Relaxed structures: R-3m LiRhO2(10-14) on Fm-3m PbS(100)

2 cells of LiRhO2(10-14) on 2 of PbS(100), with [1-210] along [001]; the film is strained by +2.0% and −2.1% in the plane and +0.2% along its normal. The learned potential PET-MAD placed the film on the substrate, for up to three pairs of terminations. DFT then relaxed up to 6 Å on each side of the interface, with the rest of the substrate held and the rest of the film rigid, and the same atoms of each slab alone.

The interface (18 Li, 36 O, 16 Pb, 18 Rh and 16 S atoms), relaxed in r2SCAN+rVV10:
104
Lattice="4.2033 4.2033 0 -4.2033 4.2033 0 0 0 53.76" pbc="T T F"
Pb -2.097 2.104 6.843
Pb -2.097 6.307 6.843
S 0.006 0.008 6.89
S 0.006 4.211 6.89
S -2.096 2.099 9.62
S -2.096 6.302 9.62
Pb -4.201 4.201 9.664
Pb 0.003 4.201 9.664
S 0 0 12.773
Pb -2.102 2.102 12.773
Pb 2.102 2.102 12.773
S 0 4.203 12.773
Pb 0 0 15.746
S -2.102 2.102 15.746
S 2.102 2.102 15.746
Pb 0 4.203 15.746
S 0 0 18.718
Pb -2.102 2.102 18.718
Pb 2.102 2.102 18.718
S 0 4.203 18.718
Pb 0 0 21.69
S -2.102 2.102 21.69
S 2.102 2.102 21.69
Pb 0 4.203 21.69
Pb -2.086 6.224 24.697
Pb 2.101 6.263 24.681
S 0.009 8.342 24.746
S 0.039 4.17 24.758
S -2.105 6.286 27.426
Pb 0.06 3.912 27.502
S -1.977 2.159 27.627
Pb -0.137 8.137 27.811
Rh -1.987 2.376 30.022
Li 2.072 2.415 30.147
Rh 0.124 4.487 30.077
O 2.17 4.546 30.141
O 0.141 6.576 30.136
O 0.041 2.457 30.204
O -1.962 4.453 30.197
Li -0.024 0.551 30.48
O -2.094 2.49 32.098
O 0.003 4.616 32.11
Li 0.033 2.507 32.236
Rh -2.037 4.541 32.218
Li 2.121 4.555 32.197
Rh 0.055 6.653 32.195
O 0.12 0.287 32.325
O 2.209 2.391 32.298
Rh -0.019 0.42 34.347
Li -2.138 2.533 34.341
Rh 2.082 2.524 34.336
O -2.165 4.671 34.302
O -0.062 6.767 34.273
O 0.023 2.48 34.392
O 2.123 4.583 34.389
Li -0.051 4.662 34.405
O -0.154 0.555 36.391
Rh -0.108 2.61 36.442
O 1.948 2.657 36.391
Li -2.209 4.713 36.444
Rh 1.994 4.712 36.442
Li -0.107 6.815 36.444
O -2.166 2.568 36.493
O -0.065 4.67 36.493
Li -0.196 0.598 38.549
Rh -2.298 2.699 38.548
O -0.242 2.745 38.496
Li 1.906 2.7 38.549
Rh -0.196 4.8 38.548
O 1.859 4.847 38.496
O -2.255 4.758 38.598
O -0.153 6.86 38.598
O -2.433 2.834 40.601
O -0.331 4.935 40.601
O -0.242 0.643 40.703
O 1.86 2.745 40.703
Li -0.284 2.788 40.654
Rh -2.387 4.889 40.653
Li 1.817 4.89 40.654
Rh -0.285 6.99 40.653
Rh -0.371 0.772 42.747
Li -2.461 2.851 42.682
Rh 1.73 2.874 42.747
O -2.514 5.017 42.71
Li -0.359 4.953 42.682
O -0.413 7.118 42.71
O -0.328 2.832 42.761
O 1.774 4.933 42.761
O -0.52 0.919 44.786
Rh -0.468 2.967 44.85
O 1.582 3.02 44.786
Rh 1.634 5.069 44.85
Li -2.596 5.088 44.907
Li -0.495 7.19 44.907
O -2.51 2.909 44.976
O -0.408 5.011 44.976
Li -0.435 0.851 46.911
Li 1.666 2.952 46.911
O -0.565 3.057 46.892
O -2.569 5.063 46.908
O 1.537 5.158 46.892
O -0.468 7.165 46.908
Rh -2.647 3.038 46.951
Rh -0.545 5.14 46.951

The strained slab of R-3m LiRhO2(10-14) alone (18 Li, 36 O and 18 Rh atoms), relaxed in r2SCAN+rVV10:
72
Lattice="4.2033 4.2033 0 -4.2033 4.2033 0 0 0 30.24" pbc="T T F"
Rh -1.922 2.305 6.694
O 0.087 2.397 6.722
Rh 0.179 4.406 6.694
O 2.189 4.499 6.722
Li 0.079 0.314 6.754
Li 2.181 2.416 6.754
O -1.916 4.4 6.768
O 0.185 6.502 6.768
Li 0.104 2.378 8.75
O -2.078 2.461 8.661
Li 2.206 4.48 8.75
O 0.024 4.563 8.661
Rh -2.016 4.501 8.792
Rh 0.086 6.603 8.792
O 0.141 0.243 8.878
O 2.242 2.344 8.878
Rh -0.009 0.392 10.916
Rh 2.093 2.494 10.916
O -2.155 4.641 10.881
O -0.054 6.742 10.881
Li -2.139 2.52 10.981
O 0.032 2.454 10.963
Li -0.037 4.622 10.981
O 2.133 4.555 10.963
O -0.144 0.527 12.965
Rh -0.097 2.583 13.017
O 1.958 2.629 12.965
Li -2.198 4.685 13.018
Rh 2.004 4.684 13.017
Li -0.097 6.787 13.018
O -2.156 2.54 13.067
O -0.054 4.642 13.067
Li -0.185 0.57 15.123
Rh -2.288 2.671 15.122
O -0.232 2.717 15.071
Li 1.916 2.672 15.123
Rh -0.186 4.773 15.122
O 1.87 4.819 15.071
O -2.244 4.73 15.172
O -0.143 6.832 15.172
O -2.422 2.806 17.176
Li -0.274 2.76 17.229
Rh -2.376 4.861 17.227
O -0.32 4.907 17.176
Li 1.828 4.862 17.229
Rh -0.274 6.963 17.227
O -0.231 0.616 17.277
O 1.871 2.717 17.277
Rh -0.361 0.744 19.321
Li -2.45 2.823 19.256
O -0.317 2.804 19.335
Rh 1.741 2.846 19.321
Li -0.348 4.925 19.256
O 1.784 4.906 19.335
O -2.504 4.989 19.284
O -0.402 7.09 19.284
O -0.509 0.891 21.36
Rh -0.457 2.94 21.424
O 1.592 2.993 21.36
Rh 1.645 5.041 21.424
Li -2.586 5.06 21.482
Li -0.484 7.162 21.482
O -2.499 2.881 21.55
O -0.398 4.983 21.55
Li -0.425 0.823 23.485
Li 1.677 2.924 23.485
Rh -2.636 3.011 23.526
O -0.554 3.029 23.466
O -2.559 5.035 23.482
Rh -0.534 5.112 23.526
O 1.547 5.13 23.466
O -0.457 7.137 23.482
